Relaxed structures: amorphous Si58H42 at 1.881 g/cm³

A learned potential made each cell by melting and quenching, and DFT then relaxed it at 0 K.

A cell of the glass, at a fixed density (H60Si83), relaxed in r2SCAN+rVV10:
143
Lattice="12.8286 0 0 0 12.8286 0 0 0 12.8286" pbc="T T T"
Si 4.665 0.764 0.16
Si 12.821 2.718 0.307
Si 0.131 10.213 0.395
H 9.037 3.235 0.534
H 5.626 9.19 0.486
Si 4.349 3.071 0.566
Si 6.306 7.87 0.637
Si 10.172 12.42 0.632
H 3.399 6.455 0.725
Si 8.608 8.154 0.719
Si 0.628 8.081 1.228
Si 12.623 4.808 1.282
Si 9.802 6.253 1.384
Si 7.967 12.477 1.391
H 8.904 9.305 1.624
H 12.803 11.063 1.612
H 10.997 7.09 1.675
H 1.148 0.14 1.758
H 11.112 12.433 1.789
Si 6.282 3.467 1.867
Si 2.548 6.901 1.861
Si 3.146 10.842 1.88
Si 0.738 1.534 2.078
Si 2.617 2.934 2.149
H 7.784 11.326 2.31
Si 4.483 12.668 2.266
H 12.602 7.804 2.421
H 3.975 9.559 2.473
Si 7.296 1.505 2.718
H 10.412 2.343 2.746
Si 1.617 4.96 2.732
H 5.724 11.963 2.671
Si 6.014 7.356 2.888
H 7.609 10.06 3.242
Si 3.837 8.001 3.325
Si 9.013 5.541 3.429
Si 6.693 5.184 3.507
H 0.791 9.691 3.498
Si 3.687 1.554 3.649
Si 9.42 1.666 3.628
Si 1.683 10.864 3.631
H 10.408 8.355 3.683
H 9.812 0.232 3.767
H 0.902 12.107 3.771
H 12.063 3.338 4.055
H 9.854 4.492 4.071
Si 7.357 8.858 4.073
Si 12.792 2.055 4.199
H 4.827 2.313 4.229
H 1.322 5.029 4.191
H 11.637 11.111 4.264
Si 9.312 7.635 4.41
H 11.881 1.004 4.724
H 12.271 6.433 4.703
Si 6.5 0.707 4.77
H 2.873 1.023 4.77
H 2.563 10.77 4.831
H 5.288 12.66 4.851
H 1.056 2.269 5.182
H 7.585 12.594 5.185
H 2.365 6.502 5.421
Si 2.663 7.963 5.35
H 4.289 5.399 5.464
H 9.042 10.376 5.525
Si 5.765 5.436 5.702
H 4.907 10.108 5.694
Si 12.016 10.822 5.677
Si 9.19 2.443 5.799
H 8.136 3.502 5.826
Si 0.633 8.966 6.02
Si 6.221 9.477 6.001
H 11.661 4.468 6.095
Si 12.24 7.013 6.082
H 1.618 12.741 6.286
H 3.627 8.207 6.455
H 9.198 12.349 6.452
H 4.272 1.901 6.606
Si 5.766 1.968 6.578
Si 10.046 7.619 6.597
Si 10.031 9.965 6.568
Si 11.005 3.342 6.806
H 7.022 10.407 6.836
Si 6.261 7.373 6.941
Si 0.265 12.522 6.869
H 0.882 4.431 7.249
H 2.657 10.678 7.223
Si 8.883 0.673 7.339
Si 6.146 4.05 7.564
Si 12.186 1.593 7.742
Si 0.492 5.801 7.71
Si 1.69 9.769 7.929
H 6.121 11.951 7.894
Si 6.685 0.489 8.039
H 5.328 7.042 8.055
Si 8.295 7.059 8.07
H 3.49 5.608 8.369
H 3.396 0.106 8.51
H 4.432 8.767 8.598
Si 9.33 10.481 8.694
H 3.383 3.311 8.781
Si 10.003 3.998 8.786
Si 7.925 4.895 8.84
H 8.299 11.554 8.807
H 2.179 2.217 8.891
Si 0.424 11.377 8.895
Si 10.518 0.634 9.01
Si 2.363 6.355 9.011
Si 3.098 8.53 9.212
Si 11.625 5.605 9.274
Si 0.798 2.181 9.414
Si 4.693 3.629 9.383
Si 8.342 8.697 9.75
Si 5.751 1.588 9.845
H 4.735 11.383 9.763
Si 11.144 11.364 9.822
Si 4.101 12.73 9.809
H 1.312 12.082 9.862
H 6.959 9.097 10.154
Si 9.697 2.241 10.366
Si 0.069 4.083 10.468
H 5.502 7.217 10.512
Si 1.921 5.403 11.121
Si 11.345 6.991 11.108
Si 7.759 5.184 11.212
Si 7.548 1.699 11.288
Si 3.499 9.143 11.399
H 4.879 9.691 11.362
H 6.573 11.417 11.435
Si 0.86 1.216 11.535
Si 4.157 4.623 11.552
Si 9.771 8.665 11.599
Si 2.847 0.022 11.747
H 12.661 0.13 11.685
Si 5.797 6.369 11.711
Si 11.07 3.343 11.841
Si 10.935 10.668 12.044
Si 9.959 5.399 12.075
H 3.505 7.908 12.223
Si 6.721 12.62 12.309
Si 0.318 6.427 12.496
Si 2.282 10.736 12.536
H 10.416 0.842 12.691
Si 7.653 3.441 12.808

A cell of the glass, at a fixed density (H60Si83), relaxed in r2SCAN+rVV10:
143
Lattice="12.8286 0 0 0 12.8286 0 0 0 12.8286" pbc="T T T"
H 8.05 4.243 0.075
Si 2.648 2.161 0.201
H 8.841 9.072 0.321
Si 11.363 3.307 0.444
Si 0.021 12.153 0.374
H 1.164 9.079 0.498
H 6.643 6.122 0.619
H 6.507 8.241 0.591
H 5.495 3.826 0.748
Si 11.361 7.497 0.691
Si 5.016 8.318 0.689
H 3.044 12.282 0.722
H 12.368 10.797 0.757
H 5.74 0.395 0.862
Si 2.017 6.197 1.115
Si 8.972 10.352 1.076
Si 0.638 2.734 1.225
H 5.784 11.229 1.153
H 3.548 1.868 1.354
Si 0.671 8.011 1.413
H 6.501 2.496 1.665
H 10.259 7.637 1.67
H 7.652 10.613 1.702
Si 8.848 0.674 1.829
H 8.671 5.783 1.85
Si 4.854 10.299 1.83
H 1.74 10.558 1.769
Si 6.539 1.043 1.932
Si 2.901 11.458 1.945
Si 5.157 4.513 2.019
Si 4.129 6.587 1.967
Si 0.315 0.702 2.239
Si 9.927 2.709 2.207
H 8.863 3.729 2.383
Si 1.312 4.472 2.553
H 11.487 9.258 2.582
Si 10.547 10.369 2.817
H 11.345 11.61 2.799
H 11.872 0.73 3.004
H 9.196 12.606 2.974
H 8.002 7.659 3.118
Si 8.296 6.21 3.222
H 10.749 2.671 3.443
Si 3.402 3.955 3.379
Si 2.141 0.09 3.556
Si 1.057 8.542 3.64
H 7.152 9.248 3.594
H 2.487 8.986 3.722
Si 5.776 9.731 3.838
Si 6.421 4.977 3.954
H 0.242 9.72 4.016
Si 5.68 0.877 4.096
H 11.401 5.006 4.143
H 9.49 6.016 4.087
Si 3.533 1.838 4.271
Si 4.305 6.003 4.266
Si 0.007 4.763 4.475
H 4.98 8.656 4.485
H 6.73 1.699 4.774
H 9.17 8.637 4.837
H 10.939 0.257 4.881
Si 9.729 10.012 4.955
Si 5.88 11.628 5.148
Si 0.811 6.896 5.323
Si 1.141 12.096 5.51
H 8.704 0.065 5.701
H 0.969 10.625 5.653
Si 12.038 0.519 5.849
H 7.981 6.807 5.779
Si 8.126 11.52 5.842
Si 0.139 2.757 5.912
H 7.081 9.018 5.861
Si 9.101 2.874 6.025
Si 6.942 3.865 5.998
Si 3.059 7.005 5.986
Si 2.427 2.248 6.272
H 4.973 1.432 6.433
H 10.148 5.984 6.472
H 6.852 5.171 6.724
Si 7.521 7.871 6.7
Si 11.095 9.787 6.881
Si 4.387 11.331 6.965
Si 3.773 8.979 7.145
Si 2.556 0.036 7.183
Si 10.012 4.696 7.226
Si 12.778 8.116 7.176
Si 5.412 2.572 7.296
Si 12.218 4.021 7.721
H 0.379 5.153 7.651
Si 11.518 11.986 7.725
Si 3.407 3.585 7.895
Si 5.518 7.498 7.889
Si 3.715 5.948 8.009
H 12.046 7.128 8.007
Si 8.717 1.764 8.081
Si 9.175 8.926 8.063
Si 8.016 10.933 8.11
Si 1.85 8.761 8.53
H 7.294 4.343 8.598
Si 5.919 11.75 8.711
Si 9.51 12.544 8.659
Si 6.521 1.223 8.8
Si 8.609 4.832 9.107
H 1.665 10.051 9.24
Si 1.972 0.269 9.449
H 10.741 6.76 9.42
Si 2.227 2.622 9.713
H 5.514 4.82 9.71
Si 12.77 3.266 9.839
H 12.707 6.439 9.803
Si 12.656 12.103 9.774
Si 2.794 7.132 9.949
Si 9.884 7.825 10.007
Si 6.362 7.921 9.981
H 7.007 9.267 10.007
H 9.698 12.544 10.14
Si 9.079 2.824 10.162
H 0.157 10.711 10.171
H 2.959 12.311 10.245
Si 8.085 6.532 10.621
Si 12.81 5.362 10.818
H 4.293 9.902 10.83
Si 6.91 2.231 10.852
Si 5.344 11.154 10.904
Si 5.583 4.142 11.04
H 12.674 8.697 11.046
Si 11.103 2.301 11.202
Si 4.455 8.24 11.222
Si 3.341 3.693 11.482
Si 11.326 0.035 11.596
Si 11.28 8.805 11.576
Si 2.105 5.655 11.671
H 6.442 10.627 11.746
H 4.525 12.089 11.718
H 9.9 5.457 11.791
H 10.954 10.239 11.763
H 8.131 12.483 11.766
H 6.712 1.433 12.088
H 2.504 0.903 12.251
Si 7.163 5.3 12.339
H 1.267 11.914 12.432
Si 11.223 5.459 12.485
Si 9.299 12.298 12.678

A cell of the glass, at a fixed density (H60Si83), relaxed in r2SCAN+rVV10:
143
Lattice="12.8286 0 0 0 12.8286 0 0 0 12.8286" pbc="T T T"
Si 5.208 2.876 0.151
Si 2.228 5.452 0.193
Si 11.088 1.734 0.474
Si 5.293 8.313 0.546
H 11.291 6.262 0.644
Si 2.093 12.699 0.59
Si 7.068 1.496 0.677
Si 8.8 11.207 1.01
Si 3.162 3.542 1.222
H 9.143 9.797 1.29
Si 6.683 12.139 1.314
Si 4.344 12.187 1.262
H 12.466 4.31 1.388
Si 2.027 9.353 1.367
H 5.544 7.228 1.529
Si 8.504 7.212 1.531
Si 0.564 11.162 1.637
Si 11.363 5.254 1.737
Si 9.139 1.837 1.771
H 7.674 8.408 1.803
Si 4.215 9.953 1.847
Si 1.799 1.776 1.854
Si 2.109 7.076 1.898
Si 7.383 5.254 1.992
H 3.572 7.022 2.238
H 9.778 7.397 2.287
Si 12.413 1.746 2.385
Si 9.377 4.081 2.457
Si 9.719 12.535 2.705
H 6.756 12.194 2.816
H 11.732 9.172 3.042
Si 12.08 12.388 3.147
Si 4.823 0.587 3.21
Si 3.382 4.509 3.337
H 8.515 9.645 3.493
Si 5.733 4.757 3.592
Si 2.699 1.085 3.842
Si 1.498 5.993 3.839
Si 11.916 6.087 3.851
H 8.939 12.116 3.898
Si 6.024 2.444 4.018
H 7.474 2.099 4.107
Si 4.705 9.817 4.099
Si 11.311 8.346 4.216
H 8.251 7.371 4.304
Si 11.719 2.659 4.432
H 5.73 8.759 4.369
H 2.039 12.678 4.382
Si 8.979 8.657 4.496
Si 10.296 4.514 4.575
H 4.167 6.845 4.728
H 9.006 1.236 4.833
Si 5.499 11.894 4.787
H 6.13 5.367 4.895
Si 2.958 3.014 5.04
H 6.978 11.883 5.032
Si 2.858 6.978 5.438
H 12.06 8.873 5.401
Si 12.588 12.143 5.431
Si 3.009 9.297 5.592
Si 0.802 3.163 5.7
Si 10.116 1.449 5.802
H 8.599 9.184 5.817
H 9.485 11.178 5.812
Si 4.917 2.373 6.087
H 12.445 6.389 6.146
Si 1.388 10.719 6.433
Si 10.537 11.998 6.474
Si 4.624 0.15 6.613
Si 9.509 3.583 6.604
Si 0.679 1.114 6.737
H 0.512 4.254 6.667
H 8.68 6.743 6.844
H 5.327 7.865 6.829
H 8.092 3.855 6.984
H 6.504 5.69 6.961
H 5.511 3.204 7.167
Si 4.611 9.114 7.258
H 2.719 4.364 7.363
Si 3.257 5.752 7.403
H 7.786 9.846 7.39
Si 2.469 12.599 7.366
Si 11.842 6.242 7.496
H 9.925 8.726 7.48
Si 9.758 7.275 7.722
H 7.434 0.561 7.974
Si 6.516 10.265 8.039
Si 11.164 4.122 8.147
Si 5.504 5.665 8.054
Si 6.212 12.56 8.207
Si 0.413 9.861 8.393
Si 12.326 2.056 8.533
Si 11.239 11.115 8.531
H 5.688 4.431 8.844
Si 0.197 7.579 8.938
H 5.799 6.794 8.979
H 9.343 7.094 9.138
H 9.125 2.847 9.214
Si 2.378 6.8 9.248
H 10.176 10.288 9.162
H 9.662 0.549 9.375
H 10.575 4.627 9.426
Si 3.743 8.683 9.376
Si 11.134 0.349 9.574
Si 2.716 12.447 9.657
H 7.514 5.384 9.852
Si 2.144 10.25 9.962
Si 4.923 0.197 10.067
H 6.246 2.947 10.083
H 3.87 3.201 10.062
Si 5.893 9.285 10.057
H 12.23 7.548 10.203
H 7.186 0.827 10.33
H 1.441 3.856 10.342
H 2.423 5.83 10.36
Si 0.533 2.683 10.501
Si 4.984 2.434 10.697
Si 9.264 2.996 10.693
H 8.967 11.067 10.677
Si 8.106 4.981 11.156
Si 1.827 0.926 11.345
Si 5.441 11.196 11.308
Si 8.086 1.158 11.468
Si 11.397 3.289 11.624
H 10.091 7.667 11.552
H 3.028 1.777 11.667
H 0.927 8.026 11.675
Si 9.289 12.035 11.763
Si 11.486 12.739 11.825
H 11.448 4.743 11.94
Si 7.09 8.501 11.855
Si 1.303 9.445 11.955
H 3.277 5.927 12.094
Si 8.86 6.993 12.057
H 6.685 11.439 12.096
H 7.867 9.71 12.237
H 4.34 10.78 12.232
H 0.97 5.231 12.267
H 5.475 5.917 12.382
H 4.172 7.864 12.494
Si 12.226 10.652 12.538
Si 6.419 4.818 12.744
H 11.067 9.733 12.745

A cell of the glass, at a fixed density (H60Si83), relaxed in r2SCAN+rVV10:
143
Lattice="12.8286 0 0 0 12.8286 0 0 0 12.8286" pbc="T T T"
H 7.561 7.339 0.056
H 0.119 11.616 0.119
Si 6.234 10.629 0.231
H 10.903 12.705 0.405
Si 4.825 1.429 0.48
Si 12.276 2.726 0.521
Si 4.525 3.793 0.53
H 9.224 1.551 0.724
Si 12.025 6.4 0.689
Si 1.428 1.553 0.785
H 9.314 7.508 0.997
H 6.145 1.063 1.068
Si 10.623 1.179 1.075
Si 2.57 5.02 1.092
Si 0.917 12.153 1.245
H 6.947 5.656 1.272
Si 2.827 10.874 1.322
H 3.856 0.744 1.378
Si 3.607 7.056 1.391
H 11.84 9.494 1.391
H 9.408 10.972 1.371
Si 2.063 8.737 1.79
H 2.203 2.13 1.905
H 7.252 3.34 1.851
Si 6.305 4.487 1.945
Si 12.618 8.312 1.854
Si 11.993 4.528 2.021
Si 9.674 4.253 2.319
H 3.705 11.275 2.449
H 7.463 7.919 2.456
Si 6.535 10.558 2.521
H 9.366 2.869 2.779
Si 8.864 10.807 2.754
H 5.891 11.852 2.901
Si 1.288 4.733 3.048
H 5.788 9.441 3.175
Si 4.883 7.091 3.286
Si 12.731 12.258 3.343
H 2.97 0.189 3.433
Si 10.952 0.928 3.381
H 6.193 2.027 3.426
H 7.86 0.849 3.682
H 3.878 2.024 3.735
Si 7.884 7.585 3.845
Si 2.914 8.192 3.879
Si 5.3 4.896 3.989
Si 11.891 8.365 4.01
Si 9.679 9.045 4.047
Si 8.832 5.484 4.121
Si 8.959 12.743 4.063
Si 1.758 0.627 4.168
Si 5.131 2.526 4.354
Si 1.299 2.873 4.406
H 4.011 10.994 4.561
Si 1.783 6.393 4.697
Si 12.391 10.487 4.82
Si 11.837 2.458 4.942
H 8.063 4.497 4.926
H 10.036 5.791 4.936
H 5.962 10.947 5.09
H 10.983 3.644 5.231
Si 3.304 9.917 5.302
Si 12.593 6.88 5.66
H 6.452 0.173 5.815
H 11.763 5.654 5.793
Si 6.842 8.051 5.886
Si 5.659 5.98 5.999
Si 10.354 10.219 5.963
H 11.746 1.552 6.132
Si 2.711 3.572 6.126
Si 1.382 10.779 6.165
Si 8.68 11.77 6.196
Si 5.641 1.32 6.341
Si 3.36 5.807 6.314
Si 6.67 10.461 6.296
Si 1.972 0.12 6.409
H 4.176 9.428 6.411
H 3.636 2.538 6.669
H 8.413 2.778 6.666
H 7.974 7.712 6.803
H 9.892 7.33 6.915
H 0.944 0.873 7.177
H 8.749 12.726 7.343
Si 7.201 2.596 7.525
Si 3.952 0.192 7.616
H 0.557 4.997 7.582
Si 10.429 8.545 7.58
H 12.822 2.691 7.697
Si 1.135 3.635 7.723
Si 12.657 7.832 7.777
Si 6.184 4.655 7.859
H 8.946 6.051 8.111
Si 1.036 9.755 8.114
Si 5.315 11.115 8.159
H 11.198 4.711 8.256
Si 3.385 6.778 8.478
H 2.37 9.542 8.751
H 11.328 11.357 8.855
Si 7.744 5.938 8.977
Si 4.701 8.86 9.005
H 12.715 1.175 9.203
Si 4.387 4.776 9.357
Si 1.196 6.808 9.357
Si 9.02 9.141 9.368
H 9.205 1.125 9.497
Si 7.8 1.629 9.582
Si 2.5 3.369 9.592
Si 11.433 4.188 9.629
Si 6.946 8.075 9.564
H 9.062 10.607 9.619
Si 12.602 11.008 9.564
Si 2.966 1.027 9.669
H 11.147 2.732 9.667
H 10.977 6.915 9.945
Si 6.405 12.505 9.886
Si 0.729 0.277 10.035
H 8.235 5.297 10.233
Si 0.776 4.739 10.412
H 10.448 4.866 10.49
H 7.292 11.593 10.654
Si 10.412 7.981 10.819
Si 3.435 9.222 10.97
Si 4.559 0.297 11.243
H 4.027 6.375 11.219
Si 1.348 8.147 11.299
Si 12.192 9.444 11.259
H 0.393 0.635 11.439
Si 5.598 4.436 11.375
Si 7.546 3.094 11.513
H 6.333 5.78 11.607
Si 6.592 7.699 11.833
H 12.304 3.087 11.904
Si 4.356 7.506 12.142
Si 4.091 11.049 12.206
H 10.436 3.832 12.32
Si 1.11 5.976 12.33
H 6.872 9.392 12.318
H 2.272 1.715 12.392
H 7.232 2.068 12.543
H 11.745 10.183 12.459
Si 9.885 6.717 12.692
H 7.244 11.654 12.679
Si 9.179 4.452 12.797

A cell of the glass, at a fixed density (H60Si82), relaxed in r2SCAN+rVV10:
142
Lattice="12.7782 0 0 0 12.7782 0 0 0 12.7782" pbc="T T T"
Si 7.924 6.433 0.185
H 5.018 11.769 0.433
Si 2.967 5.098 0.486
H 6.043 9.487 0.468
Si 3.614 8.883 0.65
Si 1.946 1.563 0.676
H 2.139 8.965 0.764
H 0.097 9.056 0.76
H 12.246 12.315 1.003
Si 9.381 12.179 1.195
Si 11.128 4.755 1.307
H 9.942 8.986 1.306
Si 6.085 1.98 1.402
Si 9.496 3.043 1.416
Si 4.571 10.863 1.522
Si 8.88 9.979 1.615
H 11.378 7.835 1.672
H 6.058 8.058 1.881
H 1.645 11.919 1.962
Si 3.821 1.534 2.11
H 4.626 6.158 2.179
Si 7.495 0.229 2.31
Si 4.69 7.637 2.266
Si 11.476 12.487 2.28
Si 0.45 1.435 2.465
Si 7.44 3.599 2.5
Si 0.005 3.686 2.477
Si 7.755 5.922 2.481
Si 2.073 4.732 2.613
Si 11.465 6.672 2.591
Si 2.989 12.1 2.592
H 1.548 7.93 3.12
Si 10.523 1.775 3.187
Si 6.166 11.308 3.212
H 6.638 6.516 3.253
Si 0.915 6.608 3.424
H 11.246 9.582 3.425
Si 7.809 9.727 3.645
Si 3.095 2.974 3.828
H 7.246 8.383 3.85
H 0.625 10.536 3.835
Si 9.571 6.432 3.87
Si 11.941 10.825 3.878
Si 8.664 0.854 4.286
H 5.418 1.281 4.403
H 5.152 5.127 4.379
Si 11.694 3.362 4.523
Si 4.345 8.223 4.492
Si 1.512 1.38 4.623
H 3.895 9.636 4.586
Si 7.917 3.012 4.735
H 9.179 7.526 4.803
H 8.749 10.001 4.755
Si 2.911 12.302 4.878
Si 5.218 12.668 4.903
Si 9.75 4.464 5.083
H 3.294 7.345 5.063
Si 4.504 4.118 5.28
H 5.569 8.028 5.306
Si 0.965 6.245 5.704
H 1.728 9.244 5.676
H 2.379 11.213 5.732
H 7.059 6.338 5.86
H 12.507 5.511 6.119
Si 11.257 11.288 6.074
Si 0.103 2.301 6.237
H 10.674 8.324 6.242
Si 9.106 12.28 6.192
H 5.979 12.615 6.175
H 8.067 11.225 6.332
Si 6.381 3.343 6.492
Si 2.839 5.104 6.56
Si 0.975 8.371 6.611
H 12.265 12.246 6.618
H 4.986 10.065 6.723
Si 11.588 9.181 7.048
Si 7.171 5.438 7.058
Si 9.514 5.305 7.212
H 10.052 6.687 7.174
Si 1.703 3.377 7.607
H 3.428 6.032 7.57
H 3.81 1.008 7.715
H 1.892 10.577 7.655
Si 11.234 1.832 7.912
H 5.387 7.77 7.931
H 1.786 8.237 7.858
Si 9.14 0.872 8.03
Si 5.641 10.456 8.001
H 5.803 11.928 8.017
H 6.977 9.824 8.074
Si 7.219 2.1 8.382
H 8.652 8.451 8.487
Si 10.875 4.049 8.595
Si 2.914 1.672 8.717
Si 6.072 6.686 8.702
H 6.199 1.081 8.776
Si 0.31 4.65 8.926
H 0.761 6.071 8.963
H 9.502 11.154 9.007
Si 2.037 10.697 9.131
H 11.421 6.994 9.152
Si 11.587 8.469 9.284
Si 8.091 7.524 9.516
H 9.012 6.348 9.553
Si 1.464 0.082 9.728
Si 11.965 0.554 9.756
H 3.178 5.639 9.78
Si 4.208 10.163 9.796
H 7.066 11.489 9.923
H 10.26 4.037 9.951
Si 10.318 11.613 10.169
H 7.708 4.631 10.315
Si 4.456 6.171 10.329
Si 0.857 9.028 10.266
Si 7.708 3.144 10.49
H 1.78 7.869 10.472
H 4.625 11.264 10.71
Si 3.866 1.922 10.894
Si 0.2 3.768 11.035
H 10.783 6.027 11.238
Si 4.389 8.331 11.241
Si 10.575 9.431 11.152
Si 7.093 11.9 11.35
H 5.87 8.345 11.431
Si 8.494 8.357 11.633
H 5.908 12.746 11.642
Si 11.805 1.854 11.706
Si 2.556 0.12 11.787
Si 9.144 0.058 11.76
Si 9.515 2.34 11.876
Si 5.87 2.721 11.901
Si 2.244 3.317 11.969
Si 11.917 5.532 12.07
Si 5.02 4.88 12.205
H 2.932 11.508 12.185
Si 12.605 9.74 12.25
H 8.605 5.23 12.403
H 0.014 6.711 12.352
H 0.061 11.202 12.454
H 6.389 6.029 12.561
H 2.39 6.375 12.744
Si 7.302 9.998 12.676

A cell of the glass, at a fixed density (H60Si83), relaxed in r2SCAN+rVV10:
143
Lattice="12.8286 0 0 0 12.8286 0 0 0 12.8286" pbc="T T T"
Si 3.838 0.595 0.181
Si 1.174 3.549 0.239
Si 9.457 6.344 0.305
H 12.039 12.38 0.341
Si 2.451 11.547 0.355
Si 11.702 5.962 0.523
Si 2.035 7.914 0.562
Si 5.956 12.648 0.687
H 6.869 1.012 0.761
Si 6.414 3.935 0.853
Si 6.217 7.766 1.006
Si 9.521 9.859 0.967
Si 10.164 2.849 1.122
Si 0.392 12.363 1.24
H 3.837 5.819 1.281
Si 8.542 4.546 1.388
H 1.952 6.742 1.478
Si 8.425 7.961 1.54
H 0.631 0.952 1.647
Si 5.274 5.771 1.665
Si 11.604 9.148 1.702
Si 3.007 9.719 1.67
Si 9.55 0.791 2.108
Si 3.723 1.856 2.165
Si 8.647 11.452 2.334
Si 2.022 3.526 2.408
Si 5.183 9.287 2.351
Si 6.296 11.352 2.594
Si 5.931 2.535 2.726
Si 12.421 5.638 2.714
H 2.744 4.745 2.844
H 10.785 0.547 2.933
Si 12.75 10.785 2.886
H 3.695 11.758 2.883
Si 11.169 3.672 3.073
Si 11.338 7.558 3.429
Si 3.093 0.118 3.538
Si 8.017 1.72 3.594
Si 8.119 5.397 3.626
H 2.233 6.584 3.574
H 1.627 12.727 3.556
Si 9.032 7.514 3.747
Si 1.864 9.792 3.674
Si 0.353 2.876 3.908
Si 5.774 5.863 3.937
H 0.541 1.436 4.258
Si 9.253 3.541 4.407
Si 4.883 8.05 4.398
Si 2.513 7.72 4.486
H 11.981 8.196 4.619
Si 9.275 11.157 4.566
H 2.508 10.684 4.694
Si 5.5 3.707 4.758
Si 11.558 11.384 4.774
Si 5.969 11.805 4.9
H 11.049 1.615 5.142
Si 7.934 0.108 5.27
Si 8.361 9.127 5.313
Si 4.133 0.205 5.581
H 6.73 3.479 5.595
H 1.867 5.023 5.728
Si 6.078 9.585 5.718
Si 0.586 4.275 5.771
H 12.297 5.264 5.811
H 1.921 7.412 5.808
Si 11.694 0.544 5.934
H 2.661 2.729 6.143
Si 4.123 2.456 6.169
H 0.201 8.937 6.41
H 0.198 0.935 6.46
H 11.224 7.555 6.481
H 8.033 0.688 6.631
Si 9.773 3.347 6.615
H 3.635 6.111 6.605
H 8.969 8.777 6.639
Si 12.22 10.172 6.624
H 3.41 12.251 6.614
H 11.202 3.096 6.942
H 2.858 9.268 6.889
H 10.835 0.258 7.116
H 0.56 3.526 7.058
H 5.838 9.54 7.196
H 8.999 2.258 7.252
H 11.033 9.806 7.448
H 9.226 11.568 7.364
H 6.378 5.023 7.484
H 2.033 11.74 7.531
H 4.646 2.658 7.551
H 6.803 7.413 7.648
Si 9.174 5.265 7.661
Si 10.657 6.858 7.658
Si 3.81 6.458 8.046
Si 0.715 11.369 8.093
H 6.944 11.895 8.09
H 2.593 3.629 8.157
H 0.034 6.023 8.326
Si 6.135 6.251 8.3
Si 2.993 8.667 8.254
H 4.45 11.475 8.471
H 7.071 3.036 8.554
Si 8.354 11.742 8.555
H 0.119 12.529 8.79
H 10.31 1.294 9.038
Si 2.743 4.69 9.185
Si 1.014 9.428 9.327
H 10.898 11.486 9.289
Si 4.301 10.297 9.369
H 12.207 2.377 9.613
Si 0.512 5.328 9.596
Si 10.081 8.028 9.576
Si 9.051 0.871 9.708
Si 7.817 2.852 9.839
Si 9.595 4.407 9.761
Si 8.452 9.718 9.751
H 4.426 0.634 9.868
Si 11.778 3.682 10.193
H 2.154 1.274 10.347
H 1.881 12.106 10.252
H 2.777 7.935 10.408
Si 6.777 6.075 10.545
Si 6.232 9.727 10.523
H 0.477 6.41 10.621
Si 11.958 8.987 10.671
Si 11.206 11.229 10.727
H 6.832 12.715 10.685
Si 3.561 1.405 10.811
H 1.631 9.796 10.818
Si 4.037 3.646 10.867
Si 9.058 6.358 10.877
Si 2.645 11.032 10.916
H 9.459 0.628 11.12
H 12.174 12.275 11.136
Si 6.3 3.88 11.314
H 3.227 5.886 11.409
Si 3.394 7.339 11.626
Si 5.665 7.798 11.63
Si 9.163 10.765 11.721
Si 6.96 11.621 11.708
H 3.579 4.03 12.227
H 1.631 4.775 12.349
H 1.724 2.356 12.36
Si 11.779 3.751 12.517
Si 12.628 8.041 12.73
